Relaxed structures: Fm-3m CaSe(100) on P63/mmc MoTe2(0001)

3 cells of CaSe(100) on 5 of MoTe2(0001), with [001] along [1-100]; the film is strained by +3.7% and −0.2% in the plane and −0.4% along its normal. The learned potential PET-MAD placed the film on the substrate, for up to three pairs of terminations. DFT then relaxed up to 6 Å on each side of the interface, with the rest of the substrate held and the rest of the film rigid, and the same atoms of each slab alone.

The interface (21 Ca, 20 Mo, 21 Se and 40 Te atoms), relaxed in r2SCAN+rVV10:
102
Lattice="0 6.1415 0 -8.8645 -3.0708 0 0 0 60.48" pbc="T T F"
Te -7.097 -2.047 7.26
Te -5.324 1.024 7.26
Te -1.778 1.024 7.26
Te -3.551 4.094 7.26
Te -0.005 4.094 7.26
Mo -5.326 -1.023 9.05
Mo -7.099 2.048 9.05
Mo -3.553 2.048 9.05
Mo -0.007 2.048 9.05
Mo -1.78 5.119 9.05
Te -7.098 -2.047 10.844
Te -5.325 1.024 10.844
Te -1.779 1.024 10.844
Te -3.552 4.094 10.844
Te -0.006 4.094 10.844
Te -5.319 -1.024 14.321
Te -7.092 2.047 14.321
Te -3.546 2.047 14.321
Te 0 2.047 14.321
Te -1.773 5.118 14.321
Mo -7.092 -2.047 16.117
Mo -5.319 1.024 16.117
Mo -1.773 1.024 16.117
Mo -3.546 4.094 16.117
Mo 0 4.094 16.117
Te -5.319 -1.024 17.912
Te -7.092 2.047 17.912
Te -3.546 2.047 17.912
Te 0 2.047 17.912
Te -1.773 5.118 17.912
Te -7.092 -2.047 21.441
Te -5.319 1.024 21.441
Te -1.773 1.024 21.441
Te -3.546 4.094 21.441
Te 0 4.094 21.441
Mo -5.319 -1.024 23.236
Mo -7.092 2.047 23.236
Mo -3.546 2.047 23.236
Mo 0 2.047 23.236
Mo -1.773 5.118 23.236
Te -7.092 -2.047 25.032
Te -5.319 1.024 25.032
Te -1.773 1.024 25.032
Te -3.546 4.094 25.032
Te 0 4.094 25.032
Te -8.861 -1.024 28.513
Te -5.304 -1.035 28.515
Te -7.08 2.046 28.513
Te -3.538 2.029 28.52
Te -1.772 5.107 28.515
Mo -7.084 -2.042 30.301
Mo -8.858 1.03 30.3
Mo -5.315 1.008 30.312
Mo -1.762 1.009 30.311
Mo -3.538 4.071 30.315
Te -8.858 -1.01 32.094
Te -5.306 -1.042 32.105
Te -3.539 2.01 32.108
Te -7.083 2.059 32.094
Te -1.771 5.101 32.104
Se -6.465 0.477 35.523
Se -0.554 0.475 35.522
Se -3.509 3.588 35.533
Ca -3.51 0.502 35.608
Ca -6.462 3.552 35.604
Ca -0.557 3.55 35.604
Ca -6.465 0.485 38.473
Se -3.51 0.496 38.487
Ca -0.555 0.484 38.473
Se -6.465 3.555 38.485
Ca -3.51 3.566 38.475
Se -0.554 3.554 38.485
Se -6.465 0.488 41.418
Ca -3.51 0.488 41.418
Se -0.555 0.488 41.418
Ca -6.465 3.559 41.418
Se -3.51 3.559 41.418
Ca -0.555 3.559 41.418
Ca -6.465 0.488 44.366
Se -3.51 0.488 44.366
Ca -0.555 0.488 44.366
Se -6.465 3.559 44.366
Ca -3.51 3.559 44.366
Se -0.555 3.559 44.366
Se -6.465 0.488 47.314
Ca -3.51 0.488 47.314
Se -0.555 0.488 47.314
Ca -6.465 3.559 47.314
Se -3.51 3.559 47.314
Ca -0.555 3.559 47.314
Se -3.51 0.489 50.236
Se -6.464 3.56 50.236
Se -0.555 3.56 50.236
Ca -6.462 0.492 50.278
Ca -0.552 0.492 50.278
Ca -3.507 3.562 50.278
Ca -3.507 0.49 53.113
Ca -6.462 3.561 53.113
Ca -0.552 3.561 53.113
Se -6.463 0.491 53.225
Se -0.553 0.491 53.225
Se -3.508 3.562 53.225

The strained slab of Fm-3m CaSe(100) alone (21 Ca and 21 Se atoms), relaxed in r2SCAN+rVV10:
42
Lattice="0 6.1415 0 -8.8645 -3.0708 0 0 0 32" pbc="T T F"
Se -6.464 0.49 7.14
Se -0.553 0.492 7.14
Se -3.508 3.561 7.141
Ca -3.507 0.49 7.252
Ca -6.462 3.56 7.254
Ca -0.554 3.561 7.252
Ca -6.463 0.49 10.089
Se -3.51 0.488 10.13
Ca -0.554 0.489 10.089
Se -6.464 3.558 10.129
Ca -3.51 3.562 10.089
Se -0.555 3.559 10.13
Se -6.465 0.487 13.053
Ca -3.51 0.487 13.053
Se -0.555 0.487 13.053
Ca -6.465 3.558 13.053
Se -3.51 3.558 13.053
Ca -0.555 3.558 13.053
Ca -6.465 0.487 16.001
Se -3.51 0.487 16.001
Ca -0.555 0.487 16.001
Se -6.465 3.558 16.001
Ca -3.51 3.558 16.001
Se -0.555 3.558 16.001
Se -6.465 0.487 18.949
Ca -3.51 0.487 18.949
Se -0.555 0.487 18.949
Ca -6.465 3.558 18.949
Se -3.51 3.558 18.949
Ca -0.555 3.558 18.949
Ca -6.463 0.49 21.913
Se -3.51 0.487 21.871
Ca -0.553 0.49 21.913
Se -6.465 3.558 21.871
Ca -3.508 3.561 21.913
Se -0.555 3.558 21.871
Ca -3.508 0.489 24.748
Ca -6.463 3.559 24.748
Ca -0.553 3.559 24.748
Se -6.463 0.489 24.86
Se -0.553 0.489 24.86
Se -3.508 3.56 24.86
